Relaxed surfaces of YRh3 (R-3m)

Miller indices refer to the conventional cell with roughly a = 5.2 Å, c = 26.0 Å. A slab's termination, or an adsorbate's site, needn't be the most stable one. Unless it was free, the lattice is the bulk crystal's, which may come from another functional.

A (0001) slab (36 Rh and 12 Y atoms), relaxed in r2SCAN:
48
Lattice="5.2245 0 0 0 9.0491 0 0 0 32.674" pbc="T T F"
Rh 0 9.044 7.714
Y 2.612 1.39 8.384
Y 0 6.15 8.46
Rh 1.31 3.777 9.825
Rh 3.915 3.777 9.825
Rh 0 1.519 9.861
Rh 2.612 6.031 9.869
Rh 1.312 8.296 9.895
Rh 3.912 8.296 9.895
Rh 0 3.075 11.949
Rh 0 0.003 12.035
Y 2.612 1.505 11.974
Rh 2.612 4.504 11.976
Y 0 6.04 12.019
Rh 2.612 7.502 11.989
Rh 0 1.518 14.118
Rh 1.307 3.766 14.122
Rh 3.917 3.766 14.122
Rh 1.308 8.294 14.149
Rh 3.916 8.294 14.149
Rh 2.612 6.019 14.155
Y 2.612 1.507 15.603
Y 0 6.031 15.61
Rh 0 3.036 16.329
Rh 2.612 7.521 16.345
Y 0 0.001 17.071
Y 2.612 4.527 17.064
Rh 1.304 2.263 18.525
Rh 3.921 2.263 18.525
Rh 0 4.538 18.519
Rh 1.305 6.791 18.552
Rh 3.919 6.791 18.552
Rh 2.612 9.039 18.556
Rh 2.612 1.505 20.639
Y 0 0.003 20.7
Rh 0 3.055 20.685
Y 2.612 4.517 20.655
Rh 0 6.053 20.698
Rh 2.612 7.483 20.725
Rh 1.3 2.261 22.779
Rh 3.924 2.261 22.779
Rh 0 4.527 22.805
Rh 1.302 6.78 22.849
Rh 3.922 6.78 22.849
Rh 2.612 9.039 22.813
Y 2.612 4.407 24.214
Y 0 0.118 24.29
Rh 2.612 1.513 24.96

A (0001) slab (18 Rh and 6 Y atoms), relaxed in r2SCAN with the first 12 atoms held:
24
Lattice="5.2245 0 0 -2.6122 4.5245 0 0 0 31.9445" pbc="T T F"
Rh 0 0 12.008
Y 2.612 1.508 11.993
Rh 0 3.016 11.979
Rh 0 1.509 14.136
Rh -1.305 3.77 14.136
Rh 1.305 3.77 14.136
Y 2.612 1.508 15.608
Rh 0 3.016 16.337
Y 0 0 17.066
Rh -1.305 2.263 18.538
Rh 1.305 2.263 18.538
Rh 0 4.524 18.538
Rh 0 0 7.727
Y 2.612 1.508 8.335
Rh 0 1.515 9.859
Rh -1.301 3.767 9.859
Rh 1.301 3.767 9.859
Y 0 0 20.61
Rh 2.612 1.508 20.688
Rh 0 3.016 20.703
Rh 2.612 0.002 22.816
Rh 1.307 2.262 22.816
Rh 3.917 2.262 22.816
Y 0 0 24.129

A (01-12) slab (27 Rh and 9 Y atoms), relaxed in r2SCAN:
36
Lattice="5.2245 0 0 0 9.1958 0 0 0 26.7161" pbc="T T F"
Rh 1.358 1.238 7.79
Rh 3.867 1.238 7.79
Y 2.612 4.202 7.874
Rh 0 8.173 7.864
Rh 0 5.757 8.364
Rh 0 3.11 8.99
Y 2.612 7.822 9.17
Rh 0 0.585 9.894
Y 2.612 1.948 10.307
Rh 1.317 4.943 10.421
Rh 3.908 4.943 10.421
Rh 0 7.215 10.527
Rh 2.612 6.72 11.891
Rh 1.315 8.974 11.96
Rh 3.91 8.974 11.96
Y 0 2.847 12.159
Rh 2.612 4.235 12.599
Rh 2.612 1.63 13.358
Y 0 6.228 13.358
Rh 2.612 8.22 14.117
Y 0 0.412 14.557
Rh 1.315 3.481 14.756
Rh 3.91 3.481 14.756
Rh 2.612 5.735 14.825
Rh 0 5.24 16.189
Rh 1.317 7.512 16.295
Rh 3.908 7.512 16.295
Y 2.612 1.311 16.409
Rh 0 2.674 16.822
Y 2.612 4.633 17.546
Rh 0 0.149 17.727
Rh 0 6.698 18.352
Y 2.612 8.253 18.842
Rh 1.358 2.022 18.926
Rh 3.867 2.022 18.926
Rh 0 4.282 18.852

A (10-11) slab (54 Rh and 18 Y atoms), relaxed in r2SCAN:
72
Lattice="5.2245 0 0 0 17.6339 0 0 0 28.6736" pbc="T T F"
Rh 2.612 15.468 8.041
Y 0 0.042 8.117
Rh 0 6.782 8.13
Y 2.612 5.288 8.333
Y 0 13.891 8.363
Rh 2.612 0.248 9.117
Rh 0 9.071 9.431
Rh 1.336 2.473 9.533
Rh 3.889 2.473 9.533
Rh 1.28 11.311 9.549
Rh 3.944 11.311 9.549
Rh 0 4.716 9.69
Rh 2.612 13.584 9.875
Rh 1.302 15.855 10.248
Rh 3.923 15.855 10.248
Rh 1.311 6.923 10.337
Rh 3.913 6.923 10.337
Rh 2.612 9.186 10.335
Rh 0 0.489 10.726
Y 2.612 4.328 11.491
Y 0 13.074 11.503
Rh 0 2.895 11.705
Rh 2.612 11.532 11.713
Y 2.612 0.775 12.067
Y 0 9.596 12.146
Rh 2.612 7.581 12.477
Rh 0 16.259 12.489
Y 2.612 14.811 12.725
Y 0 6.027 12.753
Rh 0 1.04 13.582
Rh 2.612 9.874 13.716
Rh 1.303 3.287 13.928
Rh 3.921 3.287 13.928
Rh 1.303 12.105 13.938
Rh 3.922 12.105 13.938
Rh 2.612 5.569 14.337
Rh 0 14.386 14.337
Rh 1.303 7.852 14.746
Rh 3.921 7.852 14.746
Rh 1.303 16.668 14.735
Rh 3.922 16.668 14.735
Rh 2.612 1.265 14.957
Rh 0 10.099 15.092
Y 0 5.112 15.92
Y 2.612 13.962 15.949
Rh 2.612 3.558 16.197
Rh 0 12.514 16.184
Y 0 1.543 16.527
Y 2.612 10.364 16.607
Rh 0 8.243 16.969
Rh 2.612 17.24 16.961
Y 2.612 6.811 17.183
Y 0 15.699 17.171
Rh 0 10.649 17.947
Rh 2.612 1.953 18.338
Rh 1.311 4.216 18.336
Rh 3.913 4.216 18.336
Rh 1.302 12.917 18.426
Rh 3.923 12.917 18.426
Rh 2.612 15.189 18.799
Rh 0 6.423 18.983
Rh 1.336 8.666 19.141
Rh 3.889 8.666 19.141
Rh 1.28 17.462 19.125
Rh 3.944 17.462 19.125
Rh 0 2.067 19.243
Rh 2.612 10.89 19.557
Y 2.612 5.851 20.341
Y 0 14.881 20.311
Rh 0 4.356 20.543
Y 0 11.097 20.556
Rh 2.612 13.305 20.632

A (01-15) slab (54 Rh and 18 Y atoms), relaxed in r2SCAN:
72
Lattice="10.449 0 0 2.6122 11.5034 0 0 0 25.5503" pbc="T T F"
Rh 6.529 8.446 8.016
Rh 9.149 8.428 8.051
Rh 3.933 8.519 8.123
Rh 11.746 8.495 8.144
Y 2.604 11.232 8.097
Y 5.283 5.946 8.652
Y 10.383 5.953 8.659
Rh 5.314 10.586 8.797
Rh 10.365 10.587 8.8
Rh 2.475 1.666 9.145
Rh 7.968 1.699 9.165
Rh 7.771 4.201 9.345
Rh 2.677 4.151 9.36
Rh 2.652 6.93 9.687
Rh 7.8 7.025 9.743
Rh 7.829 9.706 9.838
Y 5.223 2.646 9.929
Y 10.448 2.73 10.129
Rh 2.612 9.45 10.138
Rh 1.309 0.087 10.82
Rh 9.139 0.089 10.818
Rh 3.88 0.219 10.796
Rh 6.561 0.216 10.787
Y 5.301 8.589 11.004
Y 10.37 8.587 11.008
Rh 1.299 5.424 11.248
Rh 3.937 5.38 11.296
Rh 6.517 5.401 11.31
Rh 9.145 5.434 11.26
Y 2.648 2.839 12.092
Y 7.802 2.851 12.083
Rh 2.617 7.469 12.364
Rh 7.84 7.459 12.369
Rh 7.836 10.133 12.429
Rh 2.611 10.133 12.595
Rh 5.224 1.303 12.775
Rh 10.449 1.303 12.775
Rh 10.45 3.976 12.955
Rh 5.225 3.976 13.122
Rh 5.221 6.65 13.182
Rh 10.444 6.64 13.187
Y 5.259 11.257 13.468
Y 10.413 11.27 13.459
Rh 6.545 8.707 14.24
Rh 3.916 8.675 14.291
Rh 9.124 8.729 14.254
Rh 11.763 8.685 14.302
Y 2.691 5.521 14.542
Y 7.761 5.52 14.546
Rh 1.31 2.516 14.733
Rh 9.14 2.518 14.731
Rh 3.888 2.389 14.763
Rh 6.569 2.386 14.754
Rh 10.449 4.659 15.412
Y 2.613 11.379 15.421
Y 7.838 11.463 15.621
Rh 5.233 4.403 15.713
Rh 5.261 7.084 15.808
Rh 10.41 7.179 15.863
Rh 5.29 9.908 16.205
Rh 10.384 9.958 16.191
Rh 2.481 0.907 16.385
Rh 7.974 0.939 16.405
Rh 2.696 3.521 16.75
Rh 7.747 3.523 16.753
Y 2.678 8.156 16.892
Y 7.778 8.163 16.898
Rh 1.315 5.614 17.407
Rh 9.128 5.59 17.428
Y 10.457 2.877 17.453
Rh 3.912 5.681 17.499
Rh 6.532 5.663 17.534

A (01-18) slab (36 Rh and 12 Y atoms), relaxed in r2SCAN:
48
Lattice="5.2245 0 0 0 14.8674 0 0 0 25.0418" pbc="T T F"
Rh 2.612 8.778 7.944
Rh 0 12.712 7.991
Y 2.612 2.065 8.246
Rh 1.305 4.667 8.281
Rh 3.919 4.667 8.281
Rh 0 0.242 8.568
Y 0 7.674 8.775
Y 2.612 13.419 8.859
Rh 1.288 10.743 8.99
Rh 3.937 10.743 8.99
Rh 2.612 6.611 9.27
Rh 0 2.815 9.48
Rh 0 5.269 10.403
Rh 2.612 8.945 10.44
Rh 1.316 0.98 10.72
Rh 3.909 0.98 10.72
Y 0 13.152 10.878
Y 2.612 4.058 11.189
Rh 2.612 11.488 11.181
Y 0 9.828 11.499
Rh 1.324 7.087 11.67
Rh 3.901 7.087 11.67
Rh 2.612 14.002 12.021
Rh 0 2.773 12.16
Rh 2.612 1.619 12.882
Rh 0 5.257 13.021
Rh 1.288 12.172 13.371
Rh 3.936 12.172 13.371
Y 2.612 9.431 13.543
Y 0 0.334 13.853
Rh 0 7.771 13.86
Y 2.612 6.107 14.163
Rh 1.296 3.412 14.322
Rh 3.928 3.412 14.322
Rh 0 10.314 14.602
Rh 2.612 13.99 14.638
Rh 2.612 1.576 15.561
Rh 0 12.649 15.772
Rh 1.324 8.516 16.052
Rh 3.9 8.516 16.052
Y 0 5.84 16.183
Y 2.612 11.585 16.267
Rh 2.612 4.149 16.474
Y 0 2.327 16.796
Rh 1.307 14.592 16.761
Rh 3.917 14.592 16.761
Rh 2.612 6.547 17.051
Rh 0 10.481 17.098

A (02-21) slab (45 Rh and 15 Y atoms), relaxed in r2SCAN with the first 19 atoms held:
60
Lattice="5.2245 0 0 -2.6122 17.4393 0 0 0 26.1921" pbc="T T F"
Rh 0 1.743 11.215
Rh -1.307 10.463 11.216
Rh 1.307 10.463 11.216
Y 2.612 3.209 11.343
Rh 2.612 8.248 11.781
Rh 2.612 12.59 12.158
Rh 2.612 16.932 12.535
Y 0 4.532 12.972
Rh 2.612 5.998 13.1
Rh -1.307 14.718 13.099
Rh 1.307 14.718 13.099
Y 0 8.133 13.284
Rh 1.307 1.548 13.47
Rh 3.918 1.548 13.47
Rh 2.612 10.267 13.469
Y 0 11.733 13.597
Rh 0 16.772 14.034
Rh 2.612 3.675 14.411
Rh 2.612 8.017 14.788
Rh 0 12.905 7.864
Y 2.612 4.747 8.457
Rh 0 17.274 8.468
Rh 0 6.378 8.572
Rh -1.298 15.014 8.65
Rh 1.298 15.014 8.65
Rh 0 10.727 9.014
Y 2.612 12.281 9.011
Rh 1.337 1.993 9.054
Rh 3.887 1.993 9.054
Y 2.612 8.464 9.113
Rh 2.612 17.166 9.33
Rh 0 4.115 9.8
Rh 0 8.405 10.243
Y 0 13.45 10.741
Rh 1.305 6.152 10.829
Rh 3.919 6.152 10.829
Rh 2.612 14.925 10.839
Y 0 17.04 11.111
Y 2.612 13.125 15.205
Rh 1.3 5.788 15.381
Rh 3.924 5.788 15.381
Rh 0 14.613 15.411
Y 2.612 16.702 15.495
Rh 2.612 1.339 15.721
Rh -1.298 10.082 15.749
Rh 1.298 10.082 15.749
Y 0 2.83 15.83
Rh 0 7.814 16.395
Rh 0 12.188 16.71
Rh 0 16.629 17.299
Y 2.612 4.032 17.544
Y 2.612 7.833 17.451
Rh -1.331 14.326 17.542
Rh 1.331 14.326 17.542
Rh 0 5.418 17.606
Rh 1.296 1.359 17.91
Rh 3.928 1.359 17.91
Rh 0 9.926 18.003
Y 2.612 11.558 18.072
Rh 2.612 16.484 18.144

A (11-26) slab (45 Rh and 15 Y atoms), relaxed in r2SCAN:
60
Lattice="9.0491 0 0 3.0164 10.137 0 0 0 26.5229" pbc="T T F"
Rh 2.94 7.992 7.905
Y 7.337 9.222 8.446
Rh 5.41 2.227 8.811
Rh 8.91 4.705 8.835
Rh 9.836 7.258 8.798
Rh 0.725 2.341 8.894
Rh 6.072 4.693 8.909
Rh 5.137 7.224 8.868
Rh 4.513 9.753 8.897
Y 2.965 4.786 8.995
Y 7.597 0.374 9.112
Rh 3.033 1.606 9.778
Rh 7.495 6.658 9.765
Y 2.964 7.888 10.719
Rh 9.039 8.496 10.941
Rh 0.79 0.914 11.041
Rh 5.259 0.883 11.009
Rh 4.525 3.406 10.952
Y 7.545 3.393 11.034
Rh 5.284 5.918 11.042
Rh 9.756 5.863 10.968
Rh 1.536 3.394 11.109
Y 6 9.094 11.419
Rh 7.552 0.217 12.089
Rh 3.012 5.259 12.111
Y 7.556 6.489 12.834
Rh 9.024 2.077 13.246
Rh 5.273 4.525 13.239
Rh 8.305 9.658 13.243
Rh 6.058 2.041 13.277
Y 3.016 2.059 13.261
Rh 9.793 4.597 13.28
Rh 4.525 7.128 13.261
Rh 3.776 9.73 13.284
Y 10.542 7.766 13.689
Rh 7.53 3.901 14.434
Rh 6.037 8.997 14.411
Y 3.049 5.161 15.103
Rh 4.497 0.724 15.414
Y 7.537 0.725 15.489
Rh 5.243 3.204 15.482
Rh 9.823 3.235 15.514
Rh 3.766 8.337 15.481
Rh 1.508 0.712 15.571
Rh 9.06 5.759 15.581
Rh 8.342 8.392 15.555
Y 6.085 6.367 15.804
Rh 3 2.513 16.745
Rh 10.603 7.597 16.758
Y 7.485 3.744 17.411
Y 6.084 9.469 17.528
Rh 5.308 1.777 17.629
Rh 4.537 4.502 17.626
Rh 2.977 9.562 17.614
Rh 0.622 1.891 17.712
Rh 3.912 7.031 17.654
Rh 8.262 6.997 17.725
Rh 9.189 9.55 17.688
Y 1.712 5.033 18.077
Rh 6.109 6.263 18.618

A (10-14) slab (27 Rh and 9 Y atoms), relaxed in r2SCAN:
36
Lattice="5.2245 0 0 0 10.5763 0 0 0 26.0423" pbc="T T F"
Y 0 7.7 7.898
Rh 0 1.781 8.038
Rh 0 4.238 8.257
Rh 1.336 10.291 8.825
Rh 3.889 10.291 8.825
Y 2.612 2.846 9.28
Rh 2.612 8.104 9.305
Rh 1.312 5.856 9.789
Rh 3.913 5.856 9.789
Rh 0 1.175 10.516
Rh 0 3.774 10.731
Y 0 8.398 10.984
Y 2.612 10.472 11.398
Rh 2.612 4.472 11.69
Rh 2.612 7.087 11.757
Rh 1.313 2.368 12.465
Rh 3.911 2.368 12.465
Rh 0 0.127 13.021
Y 0 5.415 13.021
Rh 1.313 8.462 13.577
Rh 3.911 8.462 13.577
Rh 2.612 3.742 14.285
Rh 2.612 6.357 14.352
Y 2.612 0.357 14.644
Y 0 2.432 15.059
Rh 0 7.056 15.311
Rh 0 9.654 15.526
Rh 1.312 4.974 16.253
Rh 3.913 4.974 16.253
Rh 2.612 2.725 16.738
Y 2.612 7.983 16.762
Rh 1.336 0.539 17.217
Rh 3.889 0.539 17.217
Rh 0 6.591 17.785
Rh 0 9.048 18.004
Y 0 3.13 18.144

A (10-10) slab (63 Rh and 21 Y atoms), relaxed in r2SCAN with the first 28 atoms held:
84
Lattice="5.2245 0 0 0 26.0609 0 0 0 25.8573" pbc="T T F"
Rh 1.305 6.544 11.42
Rh 3.919 6.544 11.42
Rh 1.307 10.83 11.421
Rh 3.918 10.83 11.421
Y 2.612 0 12.175
Rh 0 2.143 12.174
Y 2.612 3.614 12.175
Rh 2.612 8.672 12.175
Rh 2.612 13.03 12.175
Rh 2.612 17.389 12.175
Y 2.612 22.447 12.175
Rh 0 23.918 12.175
Rh 1.307 15.231 12.928
Rh 3.918 15.231 12.928
Rh 1.305 19.517 12.929
Rh 3.919 19.517 12.929
Rh 0 0.015 13.683
Y 0 5.073 13.683
Rh 2.612 6.544 13.684
Y 0 8.687 13.683
Rh 2.612 10.83 13.682
Y 0 12.301 13.683
Rh 0 17.359 13.683
Rh 0 21.717 13.683
Rh 1.307 2.143 14.437
Rh 3.918 2.143 14.437
Rh 1.305 23.918 14.436
Rh 3.919 23.918 14.436
Y 0 22.238 7.708
Rh 2.612 23.917 7.664
Rh 0 17.314 8.055
Y 0 26.003 8.106
Rh 1.296 15.033 8.495
Rh 3.928 15.033 8.495
Rh 1.28 19.516 8.465
Rh 3.944 19.516 8.465
Rh 2.612 17.247 8.909
Rh 0 6.525 9.136
Y 2.612 12.404 9.102
Rh 2.612 21.719 9.104
Rh 2.612 0.028 9.195
Y 2.612 4.942 9.195
Rh 0 11.04 9.165
Y 2.612 8.658 9.51
Rh 1.326 2.154 9.939
Rh 3.898 2.154 9.939
Rh 1.305 23.876 9.905
Rh 3.919 23.876 9.905
Rh 0 4.363 10.576
Rh 0 8.743 10.554
Rh 2.612 19.415 10.613
Y 0 13.744 10.695
Rh 2.612 15.249 10.673
Y 0 17.326 10.714
Y 0 20.911 10.692
Rh 0 26.04 10.732
Y 2.612 17.402 15.144
Y 2.612 13.807 15.176
Rh 0 15.325 15.238
Rh 0 19.505 15.203
Y 2.612 20.991 15.168
Rh 2.612 4.311 15.259
Rh 2.612 26.046 15.255
Rh 2.612 8.733 15.407
Rh 1.284 6.515 15.873
Rh 3.941 6.515 15.873
Rh 1.321 10.946 15.904
Rh 3.904 10.946 15.904
Y 0 0.007 16.363
Rh 0 8.704 16.423
Rh 2.612 2.169 16.709
Y 0 3.76 16.655
Rh 2.612 23.841 16.658
Rh 0 13.022 16.85
Y 0 22.293 16.798
Rh 0 17.414 16.952
Rh 1.346 15.171 17.385
Rh 3.878 15.171 17.385
Rh 1.317 19.615 17.391
Rh 3.907 19.615 17.391
Rh 2.612 17.38 17.81
Rh 2.612 21.779 17.998
Rh 0 10.776 18.099
Y 2.612 12.291 18.135

A (11-20) slab (36 Rh and 12 Y atoms), relaxed in r2SCAN:
48
Lattice="9.0491 0 0 3.0164 8.687 0 0 0 25.7506" pbc="T T F"
Rh 2.099 2.287 7.846
Rh 5.224 6.549 7.828
Rh 3.146 0.067 8.876
Y 3.115 4.961 8.888
Rh 4.51 2.245 9.042
Y 9.013 3.621 8.981
Rh 7.538 6.515 9.058
Rh 5.94 4.429 9.183
Y 3.293 8.666 9.162
Rh 8.9 8.682 9.306
Rh 6.841 2.213 10.117
Rh 9.869 6.4 10.08
Rh 2.322 2.042 10.399
Rh 5.342 6.694 10.368
Rh 10.583 8.655 11.333
Rh 9.044 2.151 11.539
Rh 3.044 6.454 11.515
Y 4.404 0.005 11.575
Y 4.509 3.602 11.613
Rh 1.523 4.285 11.56
Y 7.53 5.097 11.589
Rh 4.416 8.665 11.745
Rh 6.749 2.107 12.735
Rh 9.797 6.543 12.741
Rh 2.225 2.107 13.016
Rh 5.273 6.543 13.01
Rh 8.941 8.665 14.005
Y 9.034 3.602 14.138
Y 8.928 0.005 14.176
Rh 4.519 2.151 14.211
Rh 6.048 4.285 14.19
Y 3.005 5.097 14.161
Rh 7.568 6.454 14.236
Rh 6.058 8.655 14.418
Rh 6.846 2.042 15.351
Rh 9.867 6.694 15.382
Rh 2.317 2.213 15.634
Rh 5.344 6.4 15.67
Rh 4.375 8.682 16.444
Rh 10.465 4.429 16.568
Y 7.817 8.666 16.588
Rh 9.035 2.245 16.708
Rh 3.013 6.515 16.692
Y 4.489 3.621 16.77
Rh 7.671 0.067 16.874
Y 7.64 4.961 16.863
Rh 6.623 2.287 17.904
Rh 9.749 6.549 17.923

A (1 0 -1 10) slab (45 Rh and 15 Y atoms), relaxed in r2SCAN:
60
Lattice="5.2245 0 0 0 17.4047 0 0 0 26.0799" pbc="T T F"
Y 0 1.775 7.831
Rh 0 12.317 7.947
Rh 1.299 16.529 7.929
Rh 3.926 16.529 7.929
Rh 2.612 8.33 8.245
Rh 0 4.996 8.615
Y 2.612 13.474 8.703
Rh 2.612 1.006 9.047
Rh 0 14.675 9.145
Y 0 7.808 9.244
Rh 1.327 10.476 9.27
Rh 3.897 10.476 9.27
Y 2.612 5.663 9.737
Rh 1.3 3.018 10.035
Rh 3.924 3.018 10.035
Rh 2.612 16.048 10.093
Rh 0 12.386 10.437
Rh 2.612 8.709 10.751
Y 0 17.371 10.831
Rh 0 4.966 11.211
Rh 1.288 14.392 11.523
Rh 3.937 14.392 11.523
Rh 2.612 1.386 11.598
Y 2.612 11.64 11.697
Y 0 9.629 12.068
Rh 0 2.545 12.282
Rh 1.309 6.942 12.251
Rh 3.916 6.942 12.251
Rh 2.612 16.362 12.668
Y 2.612 3.921 13.04
Rh 0 12.623 13.04
Rh 2.612 8.884 13.412
Rh 1.309 0.9 13.829
Rh 3.916 0.9 13.829
Rh 0 5.297 13.798
Y 0 15.617 14.011
Y 2.612 13.606 14.383
Rh 2.612 6.455 14.482
Rh 1.288 10.855 14.557
Rh 3.937 10.855 14.557
Rh 0 2.875 14.868
Y 0 7.875 15.249
Rh 2.612 16.537 15.329
Rh 0 12.86 15.643
Rh 1.3 4.823 16.045
Rh 3.924 4.823 16.045
Rh 2.612 9.198 15.987
Y 2.612 2.178 16.343
Y 0 0.034 16.835
Rh 1.327 14.77 16.81
Rh 3.897 14.77 16.81
Rh 0 10.571 16.935
Rh 2.612 6.835 17.033
Y 2.612 11.772 17.377
Rh 0 2.846 17.465
Rh 2.612 16.916 17.834
Rh 0 12.929 18.133
Y 0 6.066 18.249
Rh 1.299 8.717 18.151
Rh 3.926 8.717 18.151

A (02-21) slab (90 Rh and 30 Y atoms), relaxed in r2SCAN:
120
Lattice="5.2245 0 0 0 34.8786 0 0 0 26.569" pbc="T T F"
Rh 0 12.885 7.847
Rh 0 17.305 8.348
Y 2.612 4.671 8.546
Y 0 22.221 8.458
Rh 2.612 34.634 8.455
Rh 0 6.26 8.613
Rh 1.293 15.027 8.596
Rh 3.932 15.027 8.596
Rh 2.612 23.82 8.554
Rh 1.315 32.33 8.749
Rh 3.91 32.33 8.749
Y 2.612 12.277 8.943
Rh 1.278 19.474 8.946
Rh 3.947 19.474 8.946
Rh 0 10.686 8.962
Rh 2.612 28.321 8.998
Rh 1.334 1.912 9.08
Rh 3.891 1.912 9.08
Y 0 29.696 9.051
Y 2.612 8.433 9.165
Rh 2.612 17.193 9.157
Y 0 25.922 9.168
Rh 0 34.511 9.286
Rh 0 4.021 9.937
Rh 2.612 21.564 9.859
Rh 0 8.359 10.221
Rh 2.612 25.918 10.177
Y 0 13.448 10.677
Rh 2.612 14.994 10.789
Rh 1.308 23.662 10.806
Rh 3.917 23.662 10.806
Y 2.612 30.862 10.801
Rh 1.303 6.131 10.864
Rh 3.921 6.131 10.864
Y 0 17.026 10.974
Rh 0 32.426 10.95
Rh 2.612 19.062 11.069
Y 2.612 34.424 11.102
Rh 0 1.559 11.21
Rh 1.305 10.453 11.153
Rh 3.919 10.453 11.153
Rh 1.311 27.921 11.224
Rh 3.913 27.921 11.224
Y 0 20.613 11.304
Y 2.612 3.114 11.414
Rh 2.612 8.228 11.869
Rh 0 25.699 11.87
Rh 2.612 12.609 11.991
Rh 0 30.047 12.123
Rh 2.612 16.931 12.569
Rh 0 34.349 12.728
Y 2.612 21.969 12.919
Y 0 4.503 13.016
Rh 2.612 5.934 13.115
Rh 1.304 14.686 13.058
Rh 3.92 14.686 13.058
Rh 0 23.386 13.067
Rh 1.311 32.105 13.201
Rh 3.913 32.105 13.201
Y 0 8.133 13.284
Y 2.612 25.572 13.284
Rh 1.311 19.039 13.368
Rh 3.913 19.039 13.368
Rh 1.304 1.579 13.511
Rh 3.92 1.579 13.511
Rh 2.612 10.332 13.454
Rh 0 27.758 13.502
Y 0 11.762 13.553
Y 2.612 29.175 13.65
Rh 0 16.795 13.841
Rh 2.612 34.213 14
Rh 0 21.097 14.446
Rh 2.612 3.656 14.578
Rh 2.612 8.038 14.7
Rh 0 25.445 14.699
Y 2.612 13.151 15.155
Rh 1.311 23.223 15.345
Rh 3.913 23.223 15.345
Y 0 30.531 15.265
Rh 1.305 5.812 15.416
Rh 3.919 5.812 15.416
Rh 0 14.706 15.359
Y 2.612 16.72 15.467
Rh 2.612 32.082 15.5
Rh 0 18.718 15.619
Y 0 34.118 15.595
Rh 1.303 10.135 15.705
Rh 3.921 10.135 15.705
Rh 2.612 1.272 15.78
Y 2.612 20.282 15.768
Rh 1.308 27.482 15.763
Rh 3.917 27.482 15.763
Y 0 2.818 15.892
Rh 0 7.906 16.348
Rh 2.612 25.226 16.392
Rh 0 12.244 16.632
Rh 2.612 29.58 16.71
Rh 0 16.633 17.283
Y 2.612 7.832 17.404
Y 0 25.222 17.401
Rh 2.612 33.951 17.412
Rh 1.334 14.354 17.489
Rh 3.891 14.354 17.489
Y 0 21.448 17.518
Y 2.612 3.988 17.626
Rh 0 5.58 17.607
Rh 2.612 22.823 17.571
Rh 1.278 31.67 17.623
Rh 3.947 31.67 17.623
Rh 1.315 18.814 17.82
Rh 3.91 18.814 17.82
Rh 1.293 1.238 17.973
Rh 3.932 1.238 17.973
Rh 0 10.006 17.955
Y 2.612 11.595 18.023
Rh 2.612 27.324 18.015
Rh 2.612 16.51 18.114
Y 0 28.923 18.111
Rh 0 33.839 18.221
Rh 0 3.381 18.722
